Relaxed point defects in CaV2O6 (C2/m)

Each is one defect in a periodic cell, named by the atoms that it adds and removes. Nearby atoms may have rearranged, and its site needn't be the most stable one. Unless it was free, the lattice is the bulk crystal's, which may come from another functional.

One interstitial Li atom (Ca6LiO36V12, net moment 1 μB), relaxed in r2SCAN with the lattice free:
55
Lattice="-3.133 -5.4696 -6.8332 3.1319 -5.4692 6.8335 -16.1852 -0.0013 -13.5898" pbc="T T T"
O -17.484 -5.448 -17.725
Ca -16.216 -7.264 -13.682
Ca -16.171 -3.623 -13.627
O -14.998 -9.055 -12.777
O -14.998 -5.472 -12.777
O -14.971 -1.795 -12.798
O -12.474 -8.963 -11.653
O -12.472 -5.568 -11.653
O -12.508 -1.794 -11.727
V -14.093 -1.794 -11.367
V -14.109 -9.101 -11.35
V -14.108 -5.427 -11.35
O -9.309 -5.441 -10.887
O -14.349 -3.611 -10.891
O -14.247 -7.264 -10.783
Li -12.15 -7.264 -10.41
O -10.119 -7.263 -9.706
O -9.93 -3.618 -9.56
V -10.2 -9.096 -9.112
V -10.199 -5.43 -9.112
V -10.207 -1.794 -9.104
O -11.815 -9.028 -8.784
O -11.814 -5.497 -8.783
O -11.794 -1.794 -8.763
O -9.316 -9.027 -7.69
O -9.316 -5.499 -7.691
O -9.349 -1.794 -7.664
Ca -8.153 -10.904 -6.831
Ca -8.054 -7.263 -6.772
Ca -13.038 -5.436 -6.793
Ca -8.152 -3.622 -6.832
O -6.883 -9.132 -5.969
O -6.884 -5.394 -5.969
O -6.89 -1.794 -5.969
O -4.387 -1.794 -4.966
O -4.415 -9.037 -4.943
O -4.416 -5.489 -4.943
V -5.99 -9.088 -4.554
V -5.991 -5.439 -4.554
V -5.967 -1.794 -4.577
O -6.306 -7.263 -4.107
O -6.178 -3.615 -4.053
O -1.834 -7.263 -2.773
O -1.933 -3.621 -2.813
O -6.798 -5.439 -2.726
V -2.127 -9.082 -2.313
V -2.127 -5.443 -2.313
V -2.155 -1.793 -2.306
O -3.704 -9.046 -1.914
O -3.704 -5.48 -1.914
O -3.74 -1.792 -1.928
O -1.23 -9.117 -0.9
O -1.23 -5.408 -0.901
O -1.247 -1.793 -0.902
O 1.2 -5.435 4.021
